Relaxed surfaces of SrAu2Al3 (C2/m)

Miller indices refer to the conventional cell with roughly a = 17.2 Å, b = 4.3 Å, c = 10.6 Å, beta = 105.9°. A slab's termination, or an adsorbate's site, needn't be the most stable one. Unless it was free, the lattice is the bulk crystal's, which may come from another functional.

A (11-3) slab (27 Al, 18 Au and 9 Sr atoms), relaxed in RPBE:
54
Lattice="8.9294 0 0 2.9267 15.6959 0 0 0 22.3669" pbc="T T F"
Al 2.511 2.293 7.962
Au 2.382 11.08 7.972
Au 1.819 4.803 8.078
Sr 7.856 3.298 8.166
Au 6.242 6.143 8.18
Al 8.886 6.762 8.284
Sr 3.335 7.755 8.279
Al 9.391 12.869 8.365
Sr 6.385 14.442 8.398
Al 9.801 15.653 8.437
Al 9.331 9.457 8.545
Al 3.117 13.585 8.52
Au 0.615 0.54 8.647
Al 6.676 8.752 8.608
Al 4.857 11.012 8.719
Au 4.916 1.74 8.951
Al 4.363 4.4 8.981
Au 7.472 11.308 8.966
Al 1.433 5.306 10.583
Au 10.248 14.056 10.651
Au 9.775 7.89 10.755
Au 5.129 9.168 10.893
Al 8.133 0.934 11.023
Al 5.448 0.138 11.127
Sr 2.269 10.911 11.117
Sr 2.446 1.862 11.25
Al 5.854 3.046 11.167
Sr 6.822 6.386 11.183
Al 7.791 9.727 11.2
Al 8.197 12.635 11.24
Al 3.821 14.234 11.183
Al 5.512 11.839 11.344
Au 8.515 3.605 11.474
Au 3.869 4.883 11.612
Au 6.323 14.412 11.716
Al 3.282 7.467 11.784
Au 6.173 1.465 13.401
Al 9.282 8.373 13.386
Au 8.729 11.033 13.416
Al 8.788 1.761 13.648
Au 4.1 12.233 13.72
Al 4.314 3.316 13.822
Al 6.968 4.021 13.759
Al 4.525 14.884 13.847
Al 6.77 12.815 13.93
Sr 10.186 14.026 13.969
Al 7.18 15.6 14.002
Sr 1.38 5.018 14.088
Al 4.759 6.011 14.083
Au 7.403 6.63 14.187
Sr 5.789 9.475 14.201
Au 2.896 7.97 14.289
Au 2.334 1.693 14.395
Al 2.204 10.48 14.405

A (11-3) slab with Cl added as an adsorbate (27 Al, 18 Au, 1 Cl and 9 Sr atoms), relaxed in RPBE with the first 32 atoms held:
55
Lattice="8.9294 0 0 2.9267 15.6959 0 0 0 22.3669" pbc="T T F"
Al 2.511 2.293 6.712
Au 2.382 11.08 6.722
Au 1.819 4.803 6.828
Sr 7.856 3.298 6.916
Au 6.242 6.143 6.93
Al 8.886 6.762 7.034
Sr 3.335 7.755 7.029
Al 9.391 12.869 7.115
Sr 6.385 14.442 7.148
Al 9.801 15.653 7.187
Al 9.331 9.457 7.295
Al 3.117 13.585 7.27
Au 0.615 0.54 7.397
Al 6.676 8.752 7.358
Al 4.857 11.012 7.469
Au 4.916 1.74 7.701
Al 4.363 4.4 7.731
Au 7.472 11.308 7.716
Al 1.433 5.306 9.333
Au 10.248 14.056 9.401
Au 9.775 7.89 9.505
Au 5.129 9.168 9.643
Al 8.133 0.934 9.773
Al 5.448 0.138 9.877
Al 5.854 3.046 9.917
Sr 6.822 6.386 9.933
Al 7.791 9.727 9.95
Sr 2.269 10.911 9.867
Al 3.821 14.234 9.933
Sr 2.446 1.862 10
Al 8.197 12.635 9.99
Al 5.512 11.839 10.094
Au 8.517 3.608 10.221
Au 3.869 4.878 10.359
Al 3.279 7.465 10.541
Au 6.322 14.416 10.456
Au 8.656 11.039 12.094
Au 6.165 1.458 12.167
Al 9.223 8.404 12.156
Al 8.777 1.758 12.401
Au 4.097 12.303 12.36
Al 6.98 4.025 12.508
Al 4.318 3.344 12.576
Al 4.484 14.946 12.556
Al 6.744 12.845 12.683
Al 7.163 15.61 12.745
Sr 1.365 5.067 12.838
Al 4.72 6.065 12.799
Au 7.359 6.643 12.945
Au 2.836 8.071 13.026
Sr 5.746 9.513 12.971
Sr 10.155 13.952 12.987
Au 2.336 1.737 13.144
Al 2.148 10.622 13.26
Cl 10.607 11.753 15.191

A (11-3) slab with OH added as an adsorbate (27 Al, 18 Au, 1 H, 1 O and 9 Sr atoms), relaxed in RPBE with the first 32 atoms held:
56
Lattice="8.9294 0 0 2.9267 15.6959 0 0 0 22.3669" pbc="T T F"
Al 2.511 2.293 6.712
Au 2.382 11.08 6.722
Au 1.819 4.803 6.828
Sr 7.856 3.298 6.916
Au 6.242 6.143 6.93
Al 8.886 6.762 7.034
Sr 3.335 7.755 7.029
Al 9.391 12.869 7.115
Sr 6.385 14.442 7.148
Al 9.801 15.653 7.187
Al 9.331 9.457 7.295
Al 3.117 13.585 7.27
Au 0.615 0.54 7.397
Al 6.676 8.752 7.358
Al 4.857 11.012 7.469
Au 4.916 1.74 7.701
Al 4.363 4.4 7.731
Au 7.472 11.308 7.716
Al 1.433 5.306 9.333
Au 10.248 14.056 9.401
Au 9.775 7.89 9.505
Au 5.129 9.168 9.643
Al 8.133 0.934 9.773
Al 5.448 0.138 9.877
Al 5.854 3.046 9.917
Sr 6.822 6.386 9.933
Al 7.791 9.727 9.95
Sr 2.269 10.911 9.867
Al 3.821 14.234 9.933
Sr 2.446 1.862 10
Al 8.197 12.635 9.99
Al 5.512 11.839 10.094
Au 8.516 3.607 10.221
Au 3.867 4.889 10.36
Au 6.323 14.416 10.472
Al 3.275 7.477 10.554
Au 8.594 11.033 12.085
Au 6.173 1.465 12.167
Al 9.201 8.42 12.164
Au 4.104 12.34 12.332
Al 8.783 1.771 12.402
Al 6.987 4.032 12.514
Al 4.324 3.362 12.572
Al 4.487 14.973 12.564
Al 6.746 12.867 12.716
Sr 1.363 5.087 12.822
Al 4.706 6.094 12.804
Al 7.171 15.623 12.761
Sr 5.708 9.521 12.934
Au 7.341 6.654 12.953
Au 2.797 8.123 13.035
Sr 10.166 13.937 12.993
Au 2.344 1.758 13.147
Al 2.142 10.71 13.279
O 10.584 11.835 14.632
H 9.82 11.537 15.15

A (11-3) slab with OH added as an adsorbate (27 Al, 18 Au, 1 H, 1 O and 9 Sr atoms), relaxed in RPBE with the first 32 atoms held:
56
Lattice="8.9294 0 0 2.9267 15.6959 0 0 0 22.3669" pbc="T T F"
Al 2.511 2.293 6.712
Au 2.382 11.08 6.722
Au 1.819 4.803 6.828
Sr 7.856 3.298 6.916
Au 6.242 6.143 6.93
Al 8.886 6.762 7.034
Sr 3.335 7.755 7.029
Al 9.391 12.869 7.115
Sr 6.385 14.442 7.148
Al 9.801 15.653 7.187
Al 9.331 9.457 7.295
Al 3.117 13.585 7.27
Au 0.615 0.54 7.397
Al 6.676 8.752 7.358
Al 4.857 11.012 7.469
Au 4.916 1.74 7.701
Al 4.363 4.4 7.731
Au 7.472 11.308 7.716
Al 1.433 5.306 9.333
Au 10.248 14.056 9.401
Au 9.775 7.89 9.505
Au 5.129 9.168 9.643
Al 8.133 0.934 9.773
Al 5.448 0.138 9.877
Al 5.854 3.046 9.917
Sr 6.822 6.386 9.933
Al 7.791 9.727 9.95
Sr 2.269 10.911 9.867
Al 3.821 14.234 9.933
Sr 2.446 1.862 10
Al 8.197 12.635 9.99
Al 5.512 11.839 10.094
Au 8.52 3.6 10.236
Au 3.871 4.888 10.355
Al 3.266 7.479 10.571
Au 6.356 14.392 10.634
Au 6.208 1.495 12.133
Al 9.332 8.37 12.129
Au 8.78 11.001 12.157
Al 8.797 1.779 12.424
Al 7 4.042 12.519
Au 4.155 12.295 12.501
Al 4.446 14.994 12.538
Al 4.346 3.347 12.579
Al 4.226 0.061 12.737
Al 6.824 12.696 12.697
Sr 10.187 14.035 12.69
Sr 1.41 5.041 12.832
Al 4.794 6.032 12.832
Au 7.452 6.635 12.936
Sr 5.815 9.454 12.949
Au 2.93 7.998 13.084
Au 2.34 1.762 13.196
Al 2.272 10.517 13.165
O 7.682 14.182 13.792
H 7.474 14.184 14.743
